Relaxed structures from a DFT study of ZnO (P63mc); wurtzite structure, in shear on (10-10) along [-12-10]

They can include metastable forms, forms that only their symmetry keeps from distorting, and reference structures, such as a clean host or a free molecule. Many lattices were held, and may come from another functional.

The crystal (ZnO), relaxed in r2SCAN with its shear strain held at 1.4% and its other strains free:
{"group": "P2_1", "cell": {"a": 3.221, "b": 5.217, "c": 3.239, "beta": 119.39}, "sites": [["O", "2a", 0.1668, 0.1216, 0.3304], ["Zn", "2a", 0.1667, 0.5014, 0.3323]]}

The crystal (ZnO), relaxed in r2SCAN with its shear strain held at 3.5% and its other strains free:
{"group": "P2_1", "cell": {"a": 3.193, "b": 5.215, "c": 3.236, "beta": 118.42}, "sites": [["O", "2a", 0.1677, 0.1215, 0.8274], ["Zn", "2a", 0.1669, 0.5015, 0.8295]]}

The crystal (ZnO), relaxed in r2SCAN with its shear strain held at 7% and its other strains free:
{"group": "P2_1", "cell": {"a": 3.151, "b": 5.211, "c": 3.224, "beta": 116.7}, "sites": [["O", "2a", 0.3292, 0.6214, 0.6781], ["Zn", "2a", 0.3325, 0.0016, 0.6737]]}

The crystal (ZnO), relaxed in r2SCAN with its shear strain held at 10.5% and its other strains free:
{"group": "P2_1", "cell": {"a": 3.113, "b": 5.204, "c": 3.206, "beta": 114.85}, "sites": [["O", "2a", 0.1747, 0.1211, 0.8162], ["Zn", "2a", 0.1696, 0.5019, 0.8239]]}

The crystal (ZnO), relaxed in r2SCAN with its shear strain held at 14% and its other strains free:
{"group": "P2_1", "cell": {"a": 3.08, "b": 5.195, "c": 3.18, "beta": 112.88}, "sites": [["O", "2a", 0.319, 0.6209, 0.6894], ["Zn", "2a", 0.3286, 0.0021, 0.6781]]}

The crystal (ZnO), relaxed in r2SCAN with its shear strain held at 17.5% and its other strains free:
{"group": "P2_1", "cell": {"a": 3.049, "b": 5.184, "c": 3.149, "beta": 110.81}, "sites": [["O", "2a", 0.3119, 0.6206, 0.6952], ["Zn", "2a", 0.3261, 0.0024, 0.6804]]}

The crystal (ZnO), relaxed in r2SCAN with its shear strain held at 21% and its other strains free:
{"group": "P2_1", "cell": {"a": 3.022, "b": 5.169, "c": 3.114, "beta": 108.68}, "sites": [["O", "2a", 0.3038, 0.6202, 0.7009], ["Zn", "2a", 0.3232, 0.0028, 0.6833]]}

The crystal (ZnO), relaxed in r2SCAN with its shear strain held at 28% and its other strains free:
{"group": "P2_1", "cell": {"a": 2.979, "b": 5.124, "c": 3.039, "beta": 104.26}, "sites": [["O", "2a", 0.2127, 0.1184, 0.2862], ["Zn", "2a", 0.1867, 0.5046, 0.3086]]}

The crystal (ZnO), relaxed in r2SCAN with its shear strain held at 26.25% and its other strains free:
{"group": "P2_1", "cell": {"a": 2.989, "b": 5.136, "c": 3.059, "beta": 105.38}, "sites": [["O", "2a", 0.2917, 0.6189, 0.7102], ["Zn", "2a", 0.3161, 0.0041, 0.6894]]}

The crystal (ZnO), relaxed in r2SCAN with its shear strain held at 24.5% and its other strains free:
{"group": "P2_1", "cell": {"a": 3.0, "b": 5.147, "c": 3.077, "beta": 106.48}, "sites": [["O", "2a", 0.2044, 0.1194, 0.793], ["Zn", "2a", 0.1814, 0.5036, 0.8128]]}

The crystal (ZnO), relaxed in PBEsol with its shear strain held at 1.4% and its other strains free:
{"group": "P2_1", "cell": {"a": 3.212, "b": 5.217, "c": 3.231, "beta": 119.39}, "sites": [["O", "2a", 0.1668, 0.1221, 0.8305], ["Zn", "2a", 0.1667, 0.5009, 0.8322]]}

The crystal (ZnO), relaxed in PBEsol with its shear strain held at 3.5% and its other strains free:
{"group": "P2_1", "cell": {"a": 3.184, "b": 5.216, "c": 3.227, "beta": 118.42}, "sites": [["O", "2a", 0.1677, 0.122, 0.3269], ["Zn", "2a", 0.1668, 0.501, 0.33]]}

The crystal (ZnO), relaxed in PBEsol with its shear strain held at 7% and its other strains free:
{"group": "P2_1", "cell": {"a": 3.141, "b": 5.213, "c": 3.216, "beta": 116.72}, "sites": [["O", "2a", 0.1706, 0.1219, 0.8212], ["Zn", "2a", 0.1676, 0.5011, 0.827]]}

The crystal (ZnO), relaxed in PBEsol with its shear strain held at 10.5% and its other strains free:
{"group": "P2_1", "cell": {"a": 3.102, "b": 5.207, "c": 3.198, "beta": 114.88}, "sites": [["O", "2a", 0.1751, 0.1218, 0.3157], ["Zn", "2a", 0.1687, 0.5012, 0.3243]]}

The crystal (ZnO), relaxed in PBEsol with its shear strain held at 14% and its other strains free:
{"group": "P2_1", "cell": {"a": 3.067, "b": 5.2, "c": 3.173, "beta": 112.93}, "sites": [["O", "2a", 0.1813, 0.1216, 0.3102], ["Zn", "2a", 0.1701, 0.5014, 0.3219]]}

The crystal (ZnO), relaxed in PBEsol with its shear strain held at 17.5% and its other strains free:
{"group": "P2_1", "cell": {"a": 3.036, "b": 5.19, "c": 3.143, "beta": 110.87}, "sites": [["O", "2a", 0.3113, 0.6215, 0.6957], ["Zn", "2a", 0.3279, 0.0015, 0.6803]]}

The crystal (ZnO), relaxed in PBEsol with its shear strain held at 21% and its other strains free:
{"group": "P2_1", "cell": {"a": 3.009, "b": 5.177, "c": 3.108, "beta": 108.73}, "sites": [["O", "2a", 0.1967, 0.1212, 0.7982], ["Zn", "2a", 0.1752, 0.5018, 0.8173]]}

The crystal (ZnO), relaxed in PBEsol with its shear strain held at 28% and its other strains free:
{"group": "P2_1", "cell": {"a": 2.964, "b": 5.144, "c": 3.029, "beta": 104.28}, "sites": [["O", "2a", 0.2867, 0.6201, 0.715], ["Zn", "2a", 0.3146, 0.0029, 0.6902]]}

The crystal (ZnO), relaxed in PBEsol with its shear strain held at 24.5% and its other strains free:
{"group": "P2_1", "cell": {"a": 2.986, "b": 5.163, "c": 3.07, "beta": 106.53}, "sites": [["O", "2a", 0.2048, 0.1207, 0.7919], ["Zn", "2a", 0.1797, 0.5023, 0.814]]}

The crystal (ZnO), relaxed in RPBE with its shear strain held at 1.4% and its other strains free:
{"group": "P2_1", "cell": {"a": 3.3, "b": 5.356, "c": 3.319, "beta": 119.39}, "sites": [["O", "2a", 0.1668, 0.1219, 0.3305], ["Zn", "2a", 0.1667, 0.5011, 0.3325]]}

The crystal (ZnO), relaxed in RPBE with its shear strain held at 3.5% and its other strains free:
{"group": "P2_1", "cell": {"a": 3.271, "b": 5.355, "c": 3.316, "beta": 118.43}, "sites": [["O", "2a", 0.1676, 0.1219, 0.8271], ["Zn", "2a", 0.1668, 0.5011, 0.8306]]}

The crystal (ZnO), relaxed in RPBE with its shear strain held at 7% and its other strains free:
{"group": "P2_1", "cell": {"a": 3.227, "b": 5.352, "c": 3.306, "beta": 116.73}, "sites": [["O", "2a", 0.17, 0.1218, 0.8215], ["Zn", "2a", 0.1673, 0.5012, 0.8279]]}

The crystal (ZnO), relaxed in RPBE with its shear strain held at 10.5% and its other strains free:
{"group": "P2_1", "cell": {"a": 3.187, "b": 5.347, "c": 3.288, "beta": 114.9}, "sites": [["O", "2a", 0.1742, 0.1218, 0.3162], ["Zn", "2a", 0.1684, 0.5012, 0.3258]]}

The crystal (ZnO), relaxed in RPBE with its shear strain held at 14% and its other strains free:
{"group": "P2_1", "cell": {"a": 3.152, "b": 5.341, "c": 3.264, "beta": 112.96}, "sites": [["O", "2a", 0.1799, 0.1218, 0.3111], ["Zn", "2a", 0.1695, 0.5012, 0.3237]]}

The crystal (ZnO), relaxed in RPBE with its shear strain held at 17.5% and its other strains free:
{"group": "P2_1", "cell": {"a": 3.121, "b": 5.333, "c": 3.234, "beta": 110.92}, "sites": [["O", "2a", 0.1865, 0.1217, 0.3057], ["Zn", "2a", 0.1711, 0.5013, 0.3218]]}

The crystal (ZnO), relaxed in RPBE with its shear strain held at 21% and its other strains free:
{"group": "P2_1", "cell": {"a": 3.093, "b": 5.322, "c": 3.202, "beta": 108.81}, "sites": [["O", "2a", 0.1938, 0.1217, 0.8001], ["Zn", "2a", 0.1733, 0.5013, 0.8197]]}

The crystal (ZnO), relaxed in RPBE with its shear strain held at 24.5% and its other strains free:
{"group": "P2_1", "cell": {"a": 3.068, "b": 5.31, "c": 3.165, "beta": 106.63}, "sites": [["O", "2a", 0.2015, 0.1216, 0.7942], ["Zn", "2a", 0.1764, 0.5014, 0.8173]]}

The crystal (ZnO), relaxed in RPBE with its shear strain held at 28% and its other strains free:
{"group": "P2_1", "cell": {"a": 3.047, "b": 5.295, "c": 3.125, "beta": 104.4}, "sites": [["O", "2a", 0.2092, 0.1213, 0.2881], ["Zn", "2a", 0.1813, 0.5017, 0.3136]]}

The crystal (ZnO), relaxed in RPBE with its shear strain held at 31.5% and its other strains free:
{"group": "P2_1", "cell": {"a": 3.026, "b": 5.276, "c": 3.082, "beta": 102.13}, "sites": [["O", "2a", 0.2172, 0.1206, 0.7814], ["Zn", "2a", 0.1884, 0.5024, 0.8083]]}

The crystal (ZnO), relaxed in RPBE with its shear strain held at 29.75% and its other strains free:
{"group": "P2_1", "cell": {"a": 3.036, "b": 5.286, "c": 3.104, "beta": 103.27}, "sites": [["O", "2a", 0.2131, 0.121, 0.7848], ["Zn", "2a", 0.1847, 0.502, 0.8113]]}

The crystal (ZnO), relaxed in RPBE with its shear strain held at 26.23% and its other strains free:
{"group": "P2_1", "cell": {"a": 3.057, "b": 5.303, "c": 3.145, "beta": 105.53}, "sites": [["O", "2a", 0.2054, 0.1214, 0.2912], ["Zn", "2a", 0.1789, 0.5016, 0.3155]]}
